Relaxed structures: amorphous Fe68B22Ta5W5

A learned potential made each cell by melting and quenching, and DFT then relaxed it at 0 K.

A cell of the glass, with its volume free (B21Fe66Ta5W5), relaxed in r2SCAN:
97
Lattice="10.1875 0 0 0 10.1875 0 0 0 10.1875" pbc="T T T"
B 7.397 2.073 0.114
W 5.705 8.717 0.173
Fe 3.544 7.071 0.286
Fe 1.73 8.424 0.747
B 8.212 8.78 0.87
B 5.699 6.577 0.975
Fe 10.054 10.05 0.971
Fe 7.344 5.154 1.088
Ta 3.675 2.269 1.3
Fe 4.433 4.944 1.318
W 0.241 4.468 1.377
Fe 9.584 7.074 1.546
B 3.637 8.739 1.544
Fe 0.962 2.084 1.728
Fe 8.66 2.714 1.657
Fe 7.346 0.411 1.782
Fe 6.211 2.731 2.004
Fe 2.359 0.151 2.183
Fe 1.936 6.275 2.169
Fe 7.001 7.739 2.156
Fe 4.901 10.172 2.327
B 9.385 1.07 2.481
B 0.713 8.696 2.458
Fe 4.684 7.413 2.661
Fe 2.471 3.917 2.886
B 4.615 3.829 3.051
Fe 6.077 5.373 3.139
Fe 8.851 9.091 3.076
B 3.762 5.569 3.249
B 0.033 5.48 3.343
Fe 8.194 4.209 3.393
Fe 2.587 8.315 3.438
B 6.125 1.158 3.533
B 2.045 1.873 3.538
Fe 8.279 6.529 3.624
Fe 0.495 0.225 3.726
Fe 8.106 1.541 3.909
Fe 4.133 1.882 3.894
W 0.15 3.145 3.896
Fe 6.68 9.379 4.049
Fe 0.28 7.496 4.06
Fe 6.23 3.106 4.433
Fe 1.91 5.747 4.613
B 3.823 6.869 4.582
Fe 5.955 7.24 4.834
Fe 2.518 0.258 4.9
Ta 4.272 4.527 5.25
Fe 9.746 5.285 5.362
Fe 2.241 2.996 5.464
Fe 8.351 7.888 5.582
Ta 4.456 9.144 5.611
Fe 6.248 1.063 5.705
Ta 7.269 5.252 5.739
Fe 0.555 1.349 5.815
Fe 8.352 2.89 5.778
Fe 2.248 7.924 5.775
Fe 8.473 0.299 6.007
B 0.373 7.033 6.115
Fe 0.253 9.128 6.139
B 6.732 9.159 6.133
B 0.226 3.431 6.175
Fe 4.046 1.79 6.386
Fe 3.925 6.567 6.731
Fe 5.943 3.208 7.027
B 5.463 5.33 7.174
B 9.52 2.059 7.317
Ta 1.468 5.233 7.264
Fe 2.435 0.117 7.443
Fe 6.216 7.417 7.357
Fe 9.046 6.645 7.512
Fe 9.168 4.083 7.731
Fe 1.478 2.653 7.833
Fe 3.807 4.165 7.792
Fe 7.944 8.955 7.823
Fe 5.588 0.032 7.921
Fe 1.607 7.766 8.016
Fe 7.507 1.826 8.113
Fe 10.123 0.273 8.195
Fe 3.912 8.331 8.271
Fe 7.097 5.052 8.385
B 3.078 6.201 8.64
Fe 3.815 1.984 8.775
B 0.666 4.245 9.238
Fe 5.151 5.995 9.199
B 1.478 9.482 9.225
W 9.75 8.177 9.414
W 9.692 2.39 9.63
Fe 7.943 0.087 9.683
B 7.85 3.66 9.712
Fe 9.193 5.458 9.65
Fe 7.467 7.131 9.742
Fe 5.65 3.482 9.762
Fe 1.717 1.196 9.896
Fe 1.253 6.225 9.851
Fe 2.666 4.242 9.956
Fe 3.542 9.972 10.037
Fe 5.64 1.087 10.146

A cell of the glass, with its volume free (B23Fe70Ta5W5), relaxed in r2SCAN:
103
Lattice="10.4 0 0 0 10.4 0 0 0 10.4" pbc="T T T"
Fe 6.951 1.929 0.261
Fe 3.63 1.273 0.43
Ta 1.948 3.259 0.395
Fe 4.073 9.161 0.582
B 2.27 10.063 0.687
Fe 5.583 4.441 0.807
Fe 9.403 6.433 1.011
Ta 0.147 8.913 1.028
Fe 8.161 10.252 1.096
B 5.104 2.476 1.178
Fe 8.271 4.002 1.199
Fe 6.931 6.36 1.442
B 10.266 2.878 1.467
W 4.306 6.964 1.528
Fe 1.566 6.768 1.581
Fe 1.204 1.083 1.73
Fe 6.331 8.643 1.83
Fe 5.578 0.554 1.856
B 3.41 0.234 2.107
Fe 2.757 4.836 2.17
Fe 0.214 4.684 2.334
Fe 8.73 1.757 2.367
Fe 2.294 8.901 2.404
Fe 3.534 2.483 2.708
B 6.95 4.646 2.673
Fe 6.329 2.764 2.844
Fe 8.627 8.283 2.793
B 10.248 6.723 2.886
Fe 4.934 5.049 3.059
Fe 8.411 5.932 3.22
Fe 10.097 10.342 3.163
Fe 4.453 9.175 3.319
B 1.341 6.056 3.557
Fe 7.325 0.068 3.71
Fe 3.112 6.985 3.702
B 5.169 7.08 3.68
Fe 2.36 0.414 3.84
Ta 0.625 2.602 3.869
Fe 8.477 3.589 3.898
Fe 0.593 8.214 4.019
Fe 5.073 1.189 4.337
Fe 6.73 8.009 4.431
Fe 2.534 4.547 4.46
B 2.612 8.812 4.716
B 9.113 9.316 4.662
Fe 4.807 3.492 4.814
Fe 6.78 5.182 4.796
B 5.629 9.689 4.828
W 10.189 5.195 4.94
Fe 9.238 1.048 5.111
Fe 2.747 2.233 5.337
Fe 4.52 5.793 5.38
W 6.99 2.509 5.553
W 8.772 7.268 5.578
Fe 4.451 8.083 5.631
Fe 0.901 10.138 5.628
Fe 1.784 6.873 5.67
Fe 3.765 10.343 5.808
B 0.693 1.967 6.165
B 3.589 4.093 6.316
Fe 9.456 3.148 6.449
Fe 1.455 4.031 6.545
Fe 9.069 9.535 6.753
B 8.213 1.196 6.891
Fe 7.946 4.916 6.897
Fe 6.26 6.891 6.918
Ta 6.383 10.153 6.871
W 4.747 2.027 7.035
Fe 2.51 8.833 6.971
Fe 2.125 1.132 7.348
Fe 5.56 4.465 7.259
Fe 0.435 7.736 7.512
Fe 10.21 5.467 7.73
Ta 3.263 6.256 7.704
Fe 10.007 1.071 7.764
B 0.868 9.809 7.805
Fe 8.298 7.492 7.982
Fe 7.353 2.634 8.179
Fe 4.596 8.466 8.198
Fe 3.21 3.787 8.265
Fe 0.72 2.982 8.495
B 9.121 3.767 8.454
Fe 3.961 0.207 8.649
B 6.629 8.399 8.568
B 5.975 1.132 8.771
B 1.586 4.834 8.846
Fe 7.982 0.276 8.919
B 2.901 1.985 9.016
Fe 9.823 9.225 9.125
B 4.866 4.818 9.155
Fe 7.883 5.441 9.437
B 9.621 6.95 9.391
Fe 2.122 8.853 9.368
Fe 4.932 2.793 9.507
Fe 1.311 0.683 9.605
Fe 5.656 6.722 9.626
Fe 1.192 6.679 9.71
B 3.579 7.439 9.78
Fe 6.029 9.827 9.944
Fe 10.193 4.569 10.136
Fe 9.549 1.824 10.233
Fe 3.239 5.433 10.236
Fe 7.907 8.095 10.331

A cell of the glass, with its volume free (B21Fe66Ta5W5), relaxed in r2SCAN:
97
Lattice="10.2022 0 0 0 10.2022 0 0 0 10.2022" pbc="T T T"
B 4.721 1.805 0.083
Ta 9.332 4.599 0.281
Fe 0.495 2.352 0.421
Fe 6.068 7.582 0.436
Fe 2.26 8.886 0.443
Fe 6.684 1.028 0.546
Fe 1.646 4.697 0.578
Fe 8.537 7.269 0.658
B 8.984 0.793 0.826
Fe 0.729 6.909 0.793
Fe 2.938 2.757 1.016
Fe 3.365 6.488 1.019
Fe 10.14 9.195 1.366
Fe 8.149 2.749 1.479
B 5.376 5.558 1.516
Ta 5.604 3.249 1.837
B 5.981 9.579 1.808
Fe 4.405 0.829 1.922
Fe 1.696 0.673 2.027
Fe 4.17 8.596 2.012
Fe 7.525 5.363 2.122
B 1.756 5.78 2.219
Fe 7.957 9.719 2.189
B 4.648 6.683 2.581
Fe 3.539 4.657 2.73
Fe 9.929 5.599 2.699
Fe 9.551 1.296 2.769
W 0.904 3.35 2.827
Fe 6.585 7.612 2.762
Fe 9.057 7.778 3.047
W 1.794 7.896 2.978
Fe 6.625 1.32 3.187
Fe 3.043 2.301 3.416
Fe 5.716 5.375 3.786
Fe 3.175 10.071 3.82
B 4.764 1.148 4.025
Ta 7.992 3.25 4.036
Fe 1.791 5.515 4.15
Fe 5.911 9.481 4.189
Fe 0.275 9.576 4.166
Fe 7.989 5.936 4.41
Fe 4.288 7.61 4.398
Fe 4.964 3.265 4.556
B 6.364 7.272 4.734
Fe 8.196 0.343 4.808
Fe 10.11 4.534 4.938
Fe 10.092 1.876 5.042
Fe 0.076 7.137 5.011
B 2.47 8.767 5.104
B 2.31 7.098 5.179
B 3.642 1.534 5.294
Fe 3.831 5.34 5.392
Ta 2.147 3.369 5.7
Fe 8.04 8.091 5.661
Fe 1.775 0.483 5.759
Fe 5.887 1.513 5.817
B 5.745 8.232 6.064
Fe 4.278 9.771 6.13
Fe 6.812 3.914 6.237
B 9.082 3.413 6.312
Fe 5.905 6.161 6.417
Fe 8.815 5.679 6.552
Fe 1.451 5.863 6.64
Fe 8.048 1.747 6.849
Fe 3.672 7.373 6.784
Fe 1.44 8.405 6.81
Fe 9.515 9.665 6.963
Fe 6.904 9.791 6.979
B 0.21 4.278 7.139
B 9.757 7.446 7.067
Fe 3.127 1.602 7.323
Fe 4.641 3.735 7.302
B 3.392 5.36 7.443
W 0.33 2.058 7.659
B 1.383 0.118 7.789
B 6.538 4.933 8.062
Fe 8.417 4.043 8.226
Fe 5.425 8.466 8.209
Fe 5.171 0.943 8.278
Ta 7.721 7.159 8.345
Fe 3.09 9.277 8.352
W 2.054 3.844 8.519
B 7.136 0.976 8.593
Fe 0.017 5.915 8.612
Fe 4.996 6.177 8.769
W 2.374 6.709 8.947
B 3.964 2.642 8.973
Fe 0.136 8.27 8.998
Fe 6.251 2.996 9.135
Fe 8.657 1.931 9.354
Fe 0.342 0.272 9.61
Fe 2.661 1.052 9.638
Fe 8.087 9.53 9.633
B 4.074 7.915 9.845
Fe 4.181 4.458 10.118
Fe 6.787 5.161 10.096
Fe 4.834 9.785 10.168

A cell of the glass, with its volume free (B23Fe70Ta5W5), relaxed in r2SCAN:
103
Lattice="10.372 0 0 0 10.372 0 0 0 10.372" pbc="T T T"
Fe 1.577 3.005 0.116
Ta 2.301 0.31 0.203
Fe 6.967 2.833 0.269
Fe 4.2 2.876 0.265
Fe 3.088 5.117 0.286
Fe 1.317 6.712 0.328
Fe 4.808 10.169 0.692
Fe 10.06 1.129 0.768
Fe 3.045 8.173 0.849
Fe 8.312 8.668 0.84
B 9.827 3.31 0.979
B 4.515 6.527 0.991
Fe 0.435 8.838 0.995
B 5.516 1.668 1.337
Fe 7.342 0.595 1.419
B 6.42 9.061 1.566
B 2.803 3.757 1.822
Fe 6.61 6.746 1.764
Fe 8.232 4.628 1.85
W 0.782 4.866 1.974
Fe 9.407 6.884 2.204
Fe 3.573 1.784 2.301
B 3.508 9.868 2.259
Fe 0.974 2.341 2.38
Ta 5.136 4.473 2.357
B 1.255 7.131 2.381
Fe 3.075 6.025 2.473
Fe 4.777 8.104 2.547
Fe 8.64 2.359 2.626
Fe 1.572 10.37 2.673
Fe 5.476 0.074 2.922
Ta 9.472 10.316 2.908
Fe 6.254 2.255 3.197
Fe 7.423 8.369 3.438
Fe 2.627 8.296 3.592
B 7.413 3.837 3.732
Fe 7.549 5.836 3.737
B 5.688 6.656 3.731
Fe 0.269 8.282 3.772
Fe 2.444 3.758 3.89
B 2.172 1.586 3.992
Fe 9.595 4.295 3.972
Fe 3.52 0.025 4.311
Fe 7.458 0.208 4.332
W 1.212 5.99 4.426
Fe 0.019 1.996 4.562
Fe 4.34 2.301 4.71
Fe 5.626 4.499 4.846
Fe 3.865 6.389 4.837
B 9.243 9.219 4.924
B 5.542 0.679 4.952
Fe 5.335 8.862 4.998
Fe 9.225 6.96 5.152
W 1.054 10.203 5.227
Fe 7.351 2.335 5.262
Fe 6.456 6.815 5.605
Fe 0.582 4.049 5.942
Fe 2.199 2.016 6.003
Fe 3.399 4.168 6.038
Fe 1.619 7.9 6.031
Fe 7.632 8.701 5.957
Ta 8.036 4.704 6.095
B 9.184 2.709 6.173
Fe 8.933 0.435 6.335
Fe 4.01 0.244 6.629
Fe 6.46 0.301 6.831
Fe 3.825 8.102 6.768
Fe 5.787 3.163 6.933
Fe 9.94 8.582 6.929
B 3.994 2.35 6.958
Fe 2.545 5.984 7.104
Fe 0.226 1.822 7.272
W 5.382 5.584 7.355
Fe 0.08 6.033 7.403
B 9.588 3.775 7.629
Fe 8.094 6.846 7.593
Fe 1.628 10.172 7.724
Fe 5.966 8.33 7.757
Fe 7.836 2.157 7.912
B 8.072 9.099 7.913
Fe 1.334 3.806 8.202
Fe 2.721 1.729 8.42
Fe 3.739 3.999 8.537
Fe 7.684 4.555 8.605
Fe 1.727 8.025 8.685
Ta 5.185 1.388 8.876
B 6.509 6.589 8.944
Fe 4.007 9.374 8.917
B 5.843 3.602 8.977
B 1.838 5.771 8.957
W 9.715 10.164 9.031
Fe 3.914 6.784 9.146
B 0.827 1.472 9.209
B 7.559 8.022 9.271
Fe 9.557 2.691 9.4
Fe 9.772 7.568 9.362
Fe 6.979 10.032 9.526
Fe 10.275 5.063 9.82
B 8.208 1.216 9.986
Fe 5.706 5.186 10.26
Fe 5.668 7.972 10.331
B 8.521 4.167 10.37
Fe 8.034 6.266 10.36
